Relaxed crystal structures

Cs2VF6 (I4/mmm), relaxed in r2SCAN:
{"group": "I4/mmm", "cell": {"a": 6.464, "c": 8.69}, "sites": [["Cs", "4d", 0, 0.5, 0.25], ["V", "2a", 0, 0, 0], ["F", "4e", 0, 0, 0.2083], ["F", "8h", 0.2045, 0.2045, 0]]}
